Relaxed structures from a DFT study of these cases:
- an O vacancy with added H near the interface of amorphous HfO2 on amorphous SiO2
- an O vacancy near the interface of amorphous HfO2 on amorphous SiO2

They can include metastable forms and reference structures, such as a clean host or a free molecule. Learned potentials proposed many of the starting structures, and made any amorphous part.

A periodic cell (HHf40O149Si35, charge +3), relaxed in r2SCAN:
225
Lattice="11 0 0 0 11 0 0 0 24.3671" pbc="T T T"
O 7.046 3.689 0.099
Hf 8.042 7.374 0.066
Si 8.006 2.368 0.165
Hf 3.258 10.755 0.22
O 0.783 8.66 0.446
O 1.196 3.287 0.563
O 7.048 1.243 0.929
Hf 4.353 7.617 0.879
O 9.337 2.816 1.036
Hf 10.628 4.673 1.099
O 6.273 8.031 1.239
Hf 10.794 10.279 1.195
O 1.562 0.27 1.294
O 8.746 5.805 1.344
O 9.051 8.719 1.374
Hf 7.293 10.09 1.461
O 3.963 0.869 1.851
O 3.335 9.236 1.91
O 9.118 0.175 1.966
Hf 2.245 2.14 2.043
O 0.652 5.956 2.286
O 4.226 3.351 2.434
O 3.474 6.702 2.465
Hf 5.701 1.942 2.598
O 7.421 3.006 2.923
O 0.254 9.148 2.926
O 5.835 10.799 2.882
O 0.295 1.712 2.999
Hf 9.319 1.935 3.048
Hf 7.89 4.974 3.011
O 9.839 4.2 3.196
Hf 1.72 7.703 3.175
O 7.635 9.258 3.324
O 1.794 3.668 3.417
Hf 9.4 8.343 3.395
O 5.946 5.503 3.508
Hf 3.708 10.486 3.486
Hf 3.929 5.01 3.586
O 2.623 1.098 3.951
O 8.326 6.698 4.12
Hf 0.42 5.091 4.288
O 8.256 0.669 4.357
O 10.973 7.183 4.449
O 2.746 8.818 4.519
O 5.488 1.702 4.583
O 2.243 6.056 4.614
Hf 6.693 10.245 4.806
Hf 1.175 2.106 4.962
O 10.033 2.414 5.179
O 4.693 10.259 5.2
O 7.586 4.482 5.342
O 9.387 9.119 5.335
O 3.945 3.956 5.355
Hf 6.599 6.355 5.393
O 6.192 8.31 5.378
O 0.343 0.269 5.619
O 4.569 6.366 5.632
O 1.295 3.974 5.858
O 10.181 5.361 5.965
Hf 9.271 0.449 6.064
Hf 4.181 8.432 6.113
Hf 4.526 2.209 6.225
Hf 9.91 7.376 6.238
Hf 9.019 3.728 6.423
O 2.503 1.717 6.611
Hf 2.798 5.236 6.578
O 7.388 10.707 6.683
O 8.04 6.796 6.989
Hf 0.94 10.12 7.079
O 8.441 1.923 7.177
O 2.881 9.816 7.245
O 0.479 8.101 7.295
O 4.971 0.618 7.49
O 5.969 2.913 7.542
O 3.148 7.096 7.492
O 9.941 10.389 7.752
O 5.122 8.775 7.914
O 3.432 3.805 7.997
O 0.069 2.972 8.145
Hf 6.857 1.01 8.181
O 1.203 5.586 8.166
O 8.915 4.423 8.33
O 5.692 5.791 8.343
Hf 1.932 2.308 8.475
O 1.096 0.372 8.674
Hf 7.709 6.032 8.86
Hf 4.028 10.454 8.869
Hf 1.766 7.409 8.957
Hf 5.197 3.919 9.18
Hf 10.807 4.584 9.24
Hf 4.86 7.434 9.342
O 3.435 1.398 9.509
O 9.597 6.507 9.633
O 3.182 8.702 9.649
O 6.123 10.486 9.555
O 8.514 1.046 9.663
Hf 10.296 10.856 9.682
O 7.023 7.665 9.847
O 0.353 8.899 9.848
O 6.043 2.171 10.044
O 3.408 6.152 10.01
O 7.009 4.541 10.131
O 1.41 3.642 10.357
Hf 8.015 2.811 10.631
O 0.983 6.409 10.818
O 9.818 3.74 10.919
Hf 6.913 9.406 10.947
O 4.099 3.783 10.963
Hf 10.419 7.602 10.974
O 10.937 1.006 11.092
O 9.135 9.435 11.058
O 5.135 8.363 11.294
O 3.991 10.678 11.26
Hf 4.218 1.768 11.411
Hf 2.621 5.103 11.527
Hf 0.293 2.721 11.935
H 9.043 9.998 11.86
Si 4.143 9.352 12.155
O 2.418 2.025 12.347
O 7.363 10.821 12.269
O 7.911 2.368 12.495
O 2.809 8.701 12.789
O 5.458 1.575 12.902
O 9.854 7.195 12.963
Si 7.002 1.164 13.114
O 1.043 4.42 13.076
O 3.529 5.912 13.082
O 7.346 8.177 13.143
O 5.127 9.687 13.436
Si 1.895 1.485 13.831
O 0.356 1.923 13.775
Si 8.419 7.224 13.894
O 2.058 10.901 13.859
O 7.81 5.801 14.234
Si 6.108 8.677 14.218
Si 2.18 9.353 14.153
O 9.708 4.103 14.315
O 0.682 8.741 14.268
Si 0.288 4.537 14.548
Si 4.35 5.993 14.465
O 5.375 7.288 14.508
Si 10.736 7.501 14.482
O 7.375 0.938 14.656
O 5.121 4.574 14.651
O 2.828 2.195 14.905
O 0.441 6.153 14.86
O 9.289 7.839 15.144
Si 8.448 4.631 15.22
O 6.993 9.428 15.334
O 3.063 9.106 15.459
O 7.239 3.708 15.772
O 3.471 6.193 15.819
Si 7.673 10.871 15.812
O 0.781 3.859 15.908
Si 5.618 3.819 16.013
O 9.254 10.926 16.177
O 4.974 2.348 16.279
Si 3.415 1.918 16.391
O 9.192 5.301 16.471
O 3.047 0.398 16.76
O 0.339 1.405 16.866
Si 3.338 9.829 16.903
O 6.963 0.26 17.191
Si 0.948 2.891 17.201
O 5.07 4.71 17.269
Si 4.17 6.076 17.292
O 4.869 9.793 17.312
Si 10.006 0.658 17.436
O 2.552 2.812 17.431
O 5.244 7.251 17.559
Si 8.96 5.691 18.021
O 2.47 8.998 17.962
O 7.611 6.504 18.136
O 9.161 1.836 18.191
Si 6.122 10.292 18.159
O 3.032 6.358 18.409
O 0.208 3.419 18.545
O 10.209 6.59 18.477
Si 6.433 7.429 18.642
O 6.936 8.961 18.581
O 10.308 10.543 18.567
O 8.769 4.35 18.879
Si 9.712 3.071 19.102
Si 2.628 7.811 19.066
O 5.814 0.14 19.487
O 1.212 7.661 19.756
Si 10.675 7.252 19.872
O 5.974 7.01 20.14
Si 9.82 10.193 20.079
O 3.723 8.309 20.166
O 9.831 8.588 20.235
O 8.326 10.735 20.379
Si 6.904 0.46 20.638
O 7.123 2.048 20.749
O 9.635 2.757 20.698
O 10.472 6.154 21.054
Si 4.765 7.492 21.111
O 10.861 10.91 21.103
Si 8.285 2.782 21.601
O 3.933 6.247 21.713
O 7.774 4.264 21.992
O 6.251 10.954 22.021
O 5.414 8.445 22.276
Si 0.408 0.338 22.549
O 1.071 7.492 22.52
O 0.974 1.874 22.571
Si 10.694 6.577 22.602
O 5.185 4.19 22.714
O 2.58 4.113 22.787
Si 3.871 5.125 22.891
O 1.715 10.288 22.9
O 8.473 1.988 23.024
Si 6.096 9.721 23.013
Si 6.682 4.604 23.146
O 9.462 7.455 23.118
Si 1.611 8.664 23.448
Si 1.943 2.804 23.495
O 6.781 6.147 23.537
O 10.406 0.015 23.748
O 10.837 5.346 23.653
O 3.188 8.632 23.831
O 7.493 9.365 23.773
O 3.053 1.79 24.123
O 3.937 5.931 24.291
O 5.224 10.228 24.312

A periodic cell (HHf40O149Si35, charge +3), relaxed in r2SCAN:
225
Lattice="11 0 0 0 11 0 0 0 24.3671" pbc="T T T"
O 7.05 3.679 0.114
Hf 8.048 7.366 0.06
Si 8.018 2.359 0.17
Hf 3.259 10.735 0.237
O 0.784 8.636 0.434
O 1.202 3.28 0.567
O 7.064 1.226 0.929
Hf 4.355 7.596 0.897
O 9.346 2.811 1.044
Hf 10.642 4.673 1.102
O 6.276 8.02 1.248
Hf 10.801 10.246 1.19
O 1.559 0.251 1.305
O 8.754 5.778 1.314
O 9.058 8.697 1.379
Hf 7.305 10.074 1.468
O 3.97 0.838 1.861
O 3.333 9.212 1.935
O 9.139 0.161 1.969
Hf 2.261 2.13 2.044
O 0.638 5.965 2.308
O 4.233 3.313 2.409
O 3.471 6.677 2.478
Hf 5.713 1.919 2.606
O 7.436 2.973 2.935
O 0.261 9.12 2.93
O 5.849 10.784 2.892
O 0.322 1.74 3.009
Hf 7.885 4.95 2.969
Hf 9.334 1.918 3.053
O 9.838 4.197 3.205
Hf 1.743 7.698 3.206
O 7.652 9.243 3.325
O 1.853 3.701 3.398
Hf 9.407 8.313 3.405
O 5.93 5.45 3.496
Hf 3.721 10.473 3.508
Hf 3.88 4.95 3.571
O 2.638 1.091 3.959
O 8.305 6.663 4.062
Hf 0.412 5.094 4.305
O 8.276 0.645 4.362
O 10.971 7.18 4.495
O 2.77 8.808 4.55
O 5.483 1.701 4.59
O 2.238 6.058 4.633
Hf 6.713 10.224 4.813
Hf 1.187 2.093 4.971
O 10.048 2.386 5.167
O 4.715 10.254 5.218
Hf 6.583 6.33 5.34
O 9.37 9.091 5.349
O 3.949 3.953 5.364
O 7.582 4.466 5.372
O 6.197 8.294 5.374
O 0.372 0.253 5.645
O 4.569 6.369 5.666
O 1.298 3.965 5.837
O 10.171 5.363 5.997
Hf 9.296 0.407 6.069
Hf 4.528 2.204 6.239
Hf 4.21 8.434 6.154
Hf 9.939 7.387 6.289
Hf 9.041 3.692 6.405
O 2.507 1.706 6.627
Hf 2.805 5.25 6.594
O 7.401 10.684 6.691
O 8.011 6.8 6.966
Hf 0.991 10.151 7.142
O 8.463 1.892 7.16
O 0.513 8.131 7.321
O 2.937 9.824 7.279
O 4.99 0.612 7.501
O 5.978 2.903 7.56
O 3.191 7.093 7.563
O 9.96 10.377 7.767
O 3.428 3.807 8
O 5.189 8.739 7.966
O 0.074 3.013 8.105
O 1.207 5.597 8.118
Hf 6.883 0.998 8.175
O 8.874 4.34 8.337
O 5.663 5.775 8.391
Hf 1.908 2.293 8.494
O 1.084 0.39 8.722
Hf 7.722 5.918 8.759
Hf 4.085 10.468 8.913
Hf 1.741 7.398 9.009
Hf 5.172 3.888 9.189
Hf 10.818 4.612 9.234
O 9.587 6.531 9.428
Hf 4.775 7.417 9.359
O 3.458 1.421 9.508
O 6.193 10.473 9.541
O 8.489 1.068 9.67
O 3.173 8.729 9.659
Hf 10.203 10.806 9.727
O 0.42 8.892 9.906
O 6.02 2.169 10.091
O 3.314 6.187 10.051
O 6.994 4.53 10.151
O 7.021 7.347 10.194
O 1.384 3.618 10.336
Hf 7.994 2.818 10.663
O 0.847 6.329 10.74
O 9.004 9.292 10.659
O 9.8 3.754 10.908
Hf 10.272 7.657 10.865
O 4.057 3.815 10.967
H 6.814 6.846 10.999
Hf 7.044 9.543 11.024
O 10.875 0.992 11.103
O 4.032 10.714 11.247
O 5.178 8.408 11.258
Hf 4.204 1.803 11.431
Hf 2.537 5.099 11.544
Hf 0.257 2.696 11.92
Si 4.183 9.376 12.128
O 2.382 2.038 12.333
O 7.288 10.959 12.274
O 7.86 2.469 12.55
O 2.851 8.732 12.77
O 9.856 7.245 12.906
O 5.399 1.671 12.972
O 1.021 4.417 13.057
O 3.482 5.937 13.071
O 7.351 8.225 13.116
Si 6.947 1.272 13.172
O 5.146 9.724 13.423
Si 1.877 1.505 13.826
O 0.336 1.934 13.777
Si 8.443 7.283 13.866
O 2.076 10.927 13.853
Si 2.213 9.377 14.13
O 7.817 5.862 14.202
Si 6.105 8.705 14.211
O 0.724 8.755 14.242
O 9.686 4.129 14.295
Si 4.321 6.027 14.442
Si 10.76 7.53 14.422
Si 0.267 4.55 14.528
O 5.367 7.31 14.464
O 5.094 4.608 14.626
O 7.341 0.977 14.693
O 0.432 6.168 14.811
O 2.808 2.23 14.892
O 9.324 7.885 15.103
Si 8.433 4.679 15.193
O 7 9.442 15.328
O 3.088 9.135 15.447
O 7.218 3.761 15.737
O 3.456 6.239 15.802
Si 7.674 10.887 15.82
O 0.755 3.883 15.895
Si 5.597 3.857 15.987
O 9.258 10.947 16.166
O 4.964 2.383 16.258
Si 3.405 1.949 16.374
O 9.176 5.341 16.449
O 3.046 0.426 16.745
O 0.338 1.424 16.865
Si 3.345 9.858 16.893
O 6.985 0.258 17.213
Si 0.936 2.916 17.19
O 5.051 4.744 17.245
Si 4.152 6.109 17.275
O 4.875 9.831 17.307
Si 10.006 0.673 17.432
O 2.542 2.844 17.414
O 5.227 7.283 17.551
Si 8.944 5.71 18.005
O 2.481 9.026 17.956
O 7.591 6.519 18.12
O 9.16 1.849 18.188
Si 6.122 10.307 18.175
O 3.015 6.381 18.393
O 0.198 3.445 18.533
O 10.191 6.604 18.473
Si 6.414 7.437 18.641
O 6.916 8.969 18.609
O 10.305 10.555 18.563
O 8.754 4.362 18.855
Si 9.704 3.091 19.092
Si 2.618 7.833 19.057
O 5.812 0.159 19.5
O 1.195 7.692 19.735
Si 10.664 7.263 19.865
O 5.952 6.995 20.131
Si 9.819 10.202 20.076
O 3.709 8.307 20.172
O 9.815 8.596 20.232
O 8.33 10.754 20.378
Si 6.906 0.471 20.649
O 9.632 2.781 20.689
O 7.122 2.058 20.767
O 10.479 6.158 21.045
Si 4.754 7.486 21.111
O 10.869 10.906 21.102
Si 8.291 2.792 21.607
O 3.931 6.24 21.725
O 7.781 4.271 22.009
O 6.262 10.952 22.031
O 5.416 8.444 22.266
O 1.084 7.484 22.506
Si 0.416 0.323 22.551
O 0.983 1.859 22.577
Si 10.707 6.568 22.596
O 5.189 4.18 22.723
O 2.588 4.096 22.79
Si 3.873 5.114 22.898
O 1.726 10.274 22.901
O 8.49 1.993 23.027
Si 6.096 9.714 23.016
O 9.469 7.44 23.114
Si 6.683 4.598 23.162
Si 1.622 8.649 23.444
Si 1.948 2.791 23.502
O 6.77 6.141 23.553
O 10.86 5.342 23.653
O 10.413 10.995 23.747
O 3.196 8.615 23.846
O 7.494 9.351 23.776
O 3.053 1.775 24.142
O 3.935 5.915 24.302
O 5.225 10.217 24.316

A periodic cell (HHf40O149Si35, charge +3), relaxed in r2SCAN:
225
Lattice="11 0 0 0 11 0 0 0 24.3671" pbc="T T T"
O 7.038 3.676 0.106
Hf 8.048 7.357 0.081
Si 7.999 2.356 0.173
Hf 3.255 10.75 0.216
O 0.778 8.664 0.457
O 1.198 3.262 0.57
O 7.034 1.233 0.931
Hf 4.36 7.627 0.861
O 9.329 2.796 1.048
Hf 10.633 4.648 1.106
O 6.282 8.021 1.244
Hf 10.786 10.281 1.213
O 1.561 0.268 1.29
O 8.75 5.78 1.357
O 9.059 8.706 1.383
Hf 7.285 10.074 1.458
O 3.954 0.867 1.858
O 3.336 9.236 1.898
O 9.094 0.162 1.979
Hf 2.228 2.118 2.061
O 0.652 5.937 2.283
O 4.212 3.356 2.438
O 3.496 6.704 2.448
Hf 5.69 1.937 2.591
O 7.411 2.998 2.936
O 0.258 9.15 2.935
O 5.837 10.79 2.878
O 0.264 1.635 3.029
Hf 7.917 4.958 3.031
Hf 9.301 1.912 3.068
O 9.848 4.166 3.212
Hf 1.728 7.697 3.163
O 7.64 9.246 3.32
O 1.723 3.61 3.422
Hf 9.413 8.346 3.414
O 5.98 5.499 3.529
Hf 3.704 10.471 3.491
Hf 3.981 5.029 3.577
O 2.611 1.077 3.972
O 8.357 6.683 4.14
Hf 0.432 5.083 4.286
O 8.259 0.665 4.398
O 10.998 7.185 4.455
O 2.761 8.799 4.491
O 5.473 1.693 4.571
O 2.272 6.034 4.578
Hf 6.693 10.222 4.791
Hf 1.154 2.086 4.976
O 10.014 2.388 5.235
O 4.697 10.233 5.191
O 3.93 3.946 5.319
O 7.615 4.46 5.403
Hf 6.642 6.347 5.426
O 6.21 8.29 5.356
O 9.377 9.116 5.359
O 0.324 0.257 5.719
O 4.615 6.325 5.671
O 1.3 3.964 5.86
O 10.194 5.353 5.954
Hf 9.254 0.46 6.12
Hf 4.188 8.402 6.109
Hf 4.503 2.217 6.202
Hf 9.925 7.371 6.246
Hf 9.064 3.727 6.491
O 2.481 1.716 6.623
Hf 2.81 5.242 6.56
O 7.376 10.701 6.674
O 8.058 6.784 7.021
Hf 0.913 10.14 7.208
O 0.435 8.129 7.331
O 2.84 9.784 7.281
O 4.896 0.599 7.424
O 8.486 1.913 7.356
O 3.047 7.13 7.365
O 5.953 2.88 7.532
O 5.126 8.702 7.872
O 9.902 10.408 7.856
O 3.463 3.837 7.993
Hf 6.759 0.941 8.146
O 1.239 5.627 8.146
O 0.11 3.074 8.195
O 9.049 4.508 8.355
Hf 1.946 2.362 8.457
O 5.742 5.806 8.482
O 1.087 0.439 8.8
Hf 7.766 6.042 8.915
Hf 3.967 10.502 8.885
Hf 1.858 7.47 8.958
Hf 5.284 3.906 9.184
Hf 10.902 4.739 9.265
Hf 5.015 7.549 9.448
O 3.462 1.461 9.5
O 5.947 10.473 9.454
O 8.205 0.55 9.721
O 9.65 6.581 9.663
O 3.288 8.726 9.691
Hf 10.222 10.849 9.738
O 7.114 7.718 9.843
O 0.535 8.974 9.839
O 3.485 6.238 9.996
O 6.1 2.128 10.083
O 7.177 4.384 10.068
O 1.402 3.692 10.406
Hf 8.135 2.568 10.588
O 10.214 1.627 10.742
O 1.014 6.412 10.753
Hf 7.199 9.658 10.763
O 4.121 3.818 10.931
O 9.248 9.394 10.893
Hf 10.451 7.756 10.96
O 9.752 4.067 11.181
O 5.354 8.553 11.313
O 3.976 10.762 11.305
Hf 4.249 1.806 11.41
Hf 2.666 5.19 11.452
H 9.411 4.712 11.815
Hf 0.337 2.758 11.968
Si 4.295 9.442 12.168
O 2.349 1.97 12.268
O 7.13 10.874 12.263
O 7.862 2.362 12.456
O 2.976 8.665 12.724
O 9.87 7.114 12.924
O 5.392 1.719 12.992
Si 6.912 1.21 13.147
O 0.95 4.374 13.122
O 3.492 5.918 13.077
O 7.394 8.234 13.158
O 0.313 1.702 13.638
O 5.118 9.77 13.555
Si 1.885 1.381 13.764
O 2.148 10.823 13.798
Si 8.45 7.271 13.884
O 0.771 8.645 14.042
Si 2.275 9.264 14.065
Si 6.142 8.71 14.201
O 9.658 4.105 14.324
O 7.818 5.858 14.26
Si 4.351 6.031 14.438
O 5.378 7.315 14.449
Si 10.781 7.473 14.404
Si 0.234 4.541 14.599
O 5.117 4.608 14.619
O 7.373 0.949 14.657
O 2.738 2.182 14.839
O 0.444 6.138 14.903
O 9.374 7.888 15.095
Si 8.411 4.666 15.239
O 7.013 9.418 15.364
O 3.024 9.027 15.454
O 7.206 3.735 15.772
O 3.475 6.218 15.796
Si 7.658 10.874 15.816
O 0.711 3.796 15.919
Si 5.578 3.831 15.977
O 4.93 2.353 16.182
O 9.234 10.923 16.194
Si 3.381 1.899 16.309
O 9.185 5.311 16.482
O 3.038 0.368 16.649
O 0.331 1.354 16.89
Si 3.319 9.804 16.865
O 6.927 0.276 17.184
Si 0.932 2.84 17.216
O 5.02 4.692 17.247
Si 4.158 6.083 17.273
O 4.843 9.784 17.304
O 2.542 2.773 17.384
Si 9.986 0.629 17.459
O 5.258 7.232 17.542
Si 8.967 5.688 18.039
O 2.45 9.017 17.96
Si 6.098 10.291 18.147
O 9.155 1.819 18.21
O 7.619 6.5 18.165
O 3.02 6.38 18.387
O 10.22 6.581 18.491
O 0.219 3.374 18.569
Si 6.431 7.429 18.638
O 6.924 8.964 18.561
O 10.28 10.512 18.586
O 8.786 4.338 18.883
Si 9.713 3.051 19.119
Si 2.618 7.827 19.059
O 5.794 0.126 19.486
O 1.209 7.674 19.765
Si 10.678 7.243 19.889
O 5.965 7.017 20.135
Si 9.796 10.171 20.101
O 3.718 8.312 20.159
O 9.818 8.566 20.263
O 8.3 10.706 20.393
Si 6.881 0.441 20.642
O 9.624 2.742 20.713
O 7.11 2.028 20.757
O 10.486 6.135 21.063
Si 4.752 7.485 21.106
O 10.831 10.903 21.12
Si 8.27 2.765 21.61
O 3.922 6.232 21.695
O 7.761 4.248 21.997
O 6.222 10.934 22.023
O 5.401 8.422 22.286
O 1.068 7.479 22.536
Si 0.391 0.333 22.561
O 0.963 1.867 22.575
Si 10.697 6.556 22.614
O 5.177 4.187 22.72
O 2.573 4.106 22.792
Si 3.861 5.123 22.885
O 1.696 10.283 22.902
O 8.461 1.972 23.032
Si 6.091 9.699 23.016
O 9.462 7.43 23.127
Si 6.675 4.595 23.156
Si 1.944 2.79 23.496
Si 1.599 8.663 23.455
O 6.783 6.136 23.55
O 10.84 5.322 23.661
O 10.395 0.016 23.767
O 3.179 8.638 23.822
O 7.494 9.347 23.767
O 3.061 1.772 24.104
O 3.929 5.943 24.276
O 5.225 10.197 24.325

A periodic cell (HHf40O149Si35, charge +3), relaxed in r2SCAN:
225
Lattice="11 0 0 0 11 0 0 0 24.3671" pbc="T T T"
O 7.058 3.643 0.126
Hf 8.049 7.342 0.08
Si 8.039 2.333 0.177
Hf 3.25 10.717 0.242
O 0.795 8.624 0.461
O 1.208 3.265 0.585
O 7.074 1.196 0.916
Hf 4.359 7.585 0.887
O 9.361 2.783 1.058
Hf 10.637 4.654 1.12
Hf 10.797 10.228 1.217
O 8.75 5.746 1.332
O 6.279 8.008 1.251
O 1.555 0.242 1.35
O 9.067 8.673 1.399
Hf 7.315 10.052 1.469
O 3.952 0.834 1.875
O 3.347 9.205 1.92
O 9.138 0.153 1.995
Hf 2.249 2.127 2.071
O 0.614 5.959 2.329
O 4.22 3.308 2.408
Hf 5.714 1.898 2.54
O 3.477 6.66 2.468
O 7.437 2.949 2.925
O 5.857 10.754 2.856
Hf 7.887 4.923 2.996
O 0.26 9.1 2.954
O 0.313 1.703 3.07
Hf 9.324 1.903 3.091
O 9.841 4.165 3.228
Hf 1.744 7.673 3.202
O 7.673 9.237 3.336
O 1.81 3.687 3.409
Hf 9.418 8.3 3.447
O 5.94 5.428 3.518
Hf 3.715 10.461 3.503
Hf 3.9 4.944 3.581
O 2.691 1.127 4.05
O 8.323 6.64 4.078
Hf 0.391 5.088 4.33
O 8.299 0.641 4.407
O 5.532 1.651 4.511
O 10.979 7.165 4.542
O 2.774 8.8 4.516
O 2.245 6.043 4.621
Hf 6.723 10.214 4.801
Hf 1.153 2.1 4.998
O 4.724 10.236 5.187
O 9.997 2.405 5.267
O 3.891 3.912 5.352
O 7.607 4.442 5.39
Hf 6.618 6.314 5.375
O 6.214 8.273 5.351
O 9.367 9.064 5.402
O 0.325 0.26 5.663
O 4.61 6.308 5.702
O 1.27 3.968 5.856
Hf 4.448 2.1 6.079
O 10.168 5.349 6.066
Hf 4.218 8.402 6.142
Hf 9.263 0.46 6.153
Hf 9.959 7.385 6.343
Hf 9.016 3.724 6.525
Hf 2.787 5.259 6.589
O 2.425 1.703 6.678
O 7.402 10.687 6.682
O 8.029 6.758 7.013
O 2.918 9.793 7.206
Hf 1.01 10.185 7.15
O 4.882 0.581 7.396
O 8.468 1.906 7.364
O 5.823 2.882 7.387
O 0.508 8.19 7.356
O 3.123 7.115 7.46
O 5.168 8.735 7.902
O 10.03 10.452 7.856
Hf 6.728 0.99 8.14
O 3.363 3.874 8.054
O 1.219 5.632 8.136
O 0.069 3.045 8.182
Hf 1.912 2.357 8.53
O 8.817 4.33 8.507
O 5.726 5.717 8.549
O 1.3 0.347 8.843
Hf 7.739 6.093 8.901
Hf 3.923 10.552 8.882
Hf 1.827 7.427 9.008
Hf 5.149 3.835 9.095
Hf 10.837 4.697 9.283
O 9.684 6.609 9.439
Hf 4.947 7.546 9.437
O 3.631 1.617 9.507
O 5.885 10.619 9.5
O 8.268 0.464 9.702
O 3.249 8.759 9.651
O 6.409 2.337 9.802
O 7.076 7.735 9.82
Hf 10.284 10.731 9.781
O 0.528 8.901 9.962
O 3.421 6.265 10.054
Hf 8.372 2.603 10.446
O 1.423 3.661 10.382
O 7.205 4.643 10.483
O 10.365 1.474 10.749
Hf 7.192 9.708 10.702
O 0.944 6.329 10.757
Hf 10.371 7.647 10.943
O 9.212 9.306 10.861
O 4.153 3.833 10.969
O 9.845 4.002 11.002
O 5.298 8.593 11.257
O 3.874 10.793 11.3
H 6.909 4.862 11.374
Hf 4.096 1.829 11.507
Hf 2.637 5.17 11.5
Hf 0.227 2.85 11.958
Si 4.239 9.461 12.14
O 2.277 1.997 12.32
O 8.005 2.295 12.302
O 7.171 10.817 12.27
O 2.919 8.708 12.725
O 5.498 1.769 12.848
O 9.853 7.13 12.934
Si 7.01 1.225 13.042
O 1.024 4.408 13.132
O 3.5 5.957 13.079
O 7.365 8.202 13.133
O 5.092 9.789 13.504
O 0.214 1.803 13.673
Si 1.76 1.419 13.809
O 2.022 10.858 13.811
Si 8.421 7.252 13.874
O 0.728 8.669 14.097
Si 2.22 9.304 14.071
O 7.802 5.829 14.237
Si 6.133 8.747 14.159
O 9.689 4.111 14.32
Si 4.353 6.068 14.445
Si 10.744 7.487 14.418
O 5.367 7.36 14.463
O 7.415 1.017 14.584
Si 0.259 4.563 14.593
O 5.123 4.642 14.604
O 2.692 2.173 14.857
O 0.433 6.161 14.905
O 9.322 7.868 15.103
Si 8.424 4.652 15.216
O 7.014 9.491 15.29
O 3.016 9.077 15.437
O 7.21 3.721 15.74
O 3.48 6.235 15.808
Si 7.665 10.938 15.753
O 0.735 3.839 15.929
Si 5.585 3.842 15.953
O 4.912 2.373 16.144
O 9.235 10.961 16.171
Si 3.368 1.912 16.317
O 9.172 5.3 16.475
O 3.041 0.386 16.689
O 0.333 1.388 16.878
Si 3.33 9.816 16.861
O 6.918 0.324 17.12
Si 0.937 2.873 17.217
O 5.046 4.702 17.233
Si 4.176 6.088 17.278
O 4.865 9.795 17.265
Si 9.992 0.651 17.443
O 2.546 2.796 17.398
O 5.263 7.248 17.549
Si 8.963 5.686 18.029
O 2.488 9.005 17.96
Si 6.124 10.319 18.094
O 9.156 1.829 18.207
O 7.627 6.515 18.16
O 3.043 6.366 18.401
O 10.226 6.567 18.482
O 6.956 8.991 18.505
O 0.215 3.396 18.57
Si 6.451 7.461 18.624
O 10.299 10.53 18.568
O 8.775 4.343 18.886
Si 9.711 3.061 19.117
Si 2.635 7.816 19.062
O 5.83 0.139 19.447
O 1.216 7.663 19.75
Si 10.686 7.234 19.875
O 5.995 7.067 20.131
Si 9.82 10.171 20.081
O 3.714 8.296 20.186
O 9.832 8.565 20.237
O 8.327 10.71 20.379
Si 6.901 0.43 20.622
O 9.633 2.745 20.71
O 7.122 2.016 20.771
O 10.489 6.133 21.059
Si 4.771 7.477 21.113
O 10.856 10.884 21.119
Si 8.285 2.754 21.615
O 3.97 6.197 21.694
O 7.771 4.232 22.016
O 6.238 10.897 21.991
O 5.405 8.4 22.311
O 1.076 7.469 22.525
Si 0.403 0.308 22.567
O 0.968 1.845 22.596
Si 10.703 6.547 22.61
O 2.587 4.077 22.794
O 5.188 4.147 22.75
Si 3.877 5.094 22.889
O 1.714 10.263 22.921
O 8.499 1.961 23.034
Si 6.091 9.692 23.018
O 9.463 7.417 23.126
Si 6.684 4.565 23.177
Si 1.946 2.775 23.513
Si 1.616 8.635 23.459
O 6.78 6.107 23.574
O 10.857 5.324 23.671
O 3.191 8.606 23.844
O 7.491 9.336 23.78
O 10.409 10.976 23.772
O 3.046 1.754 24.148
O 3.927 5.915 24.282
O 5.215 10.22 24.305
